Relaxed crystal structures

CeMoO4 (C2/c), relaxed in r2SCAN:
{"group": "C2/c", "cell": {"a": 7.064, "b": 11.342, "c": 5.127, "beta": 129.96}, "sites": [["Ce", "4e", 0, 0.1336, 0.25], ["Mo", "4e", 0, 0.596, 0.25], ["O", "8f", 0.1442, 0.2961, 0.6478], ["O", "8f", 0.2339, 0.4662, 0.1982]]}

La5Mo2O12 (C2/m), relaxed in r2SCAN:
{"group": "C2/m", "cell": {"a": 12.954, "b": 5.901, "c": 7.992, "beta": 107.95}, "sites": [["La", "2a", 0, 0, 0], ["La", "4i", 0.3118, 0, 0.144], ["La", "4i", 0.3151, 0, 0.6717], ["Mo", "4h", 0, 0.2137, 0.5], ["O", "4i", 0.0019, 0, 0.6949], ["O", "4i", 0.4997, 0, 0.3332], ["O", "8j", 0.1549, 0.2494, 0.5748], ["O", "8j", 0.1572, 0.2512, 0.0802]]}

La4ThTi2O12 (C2/m), no spin, relaxed in r2SCAN:
{"group": "C2/m", "cell": {"a": 12.81, "b": 6.072, "c": 7.616, "beta": 107.06}, "sites": [["Th", "2a", 0, 0, 0], ["La", "4i", 0.3109, 0, 0.1482], ["La", "4i", 0.3064, 0, 0.6588], ["Ti", "4h", 0, 0.2404, 0.5], ["O", "4i", -0.0006, 0, 0.6754], ["O", "4i", 0.5017, 0, 0.3292], ["O", "8j", 0.1575, 0.2617, 0.5808], ["O", "8j", 0.147, 0.2402, 0.0717]]}

BaTiO3 (Pm-3m), no spin, relaxed in r2SCAN:
{"group": "Pm-3m", "cell": {"a": 3.994}, "sites": [["Ba", "1a", 0, 0, 0], ["Ti", "1b", 0.5, 0.5, 0.5], ["O", "3c", 0, 0.5, 0.5]]}

Sr2MoO4 (I4/mmm), relaxed in r2SCAN:
{"group": "I4/mmm", "cell": {"a": 3.934, "c": 12.818}, "sites": [["Sr", "4e", 0, 0, 0.352], ["Mo", "2a", 0, 0, 0], ["O", "4c", 0, 0.5, 0], ["O", "4e", 0, 0, 0.1629]]}
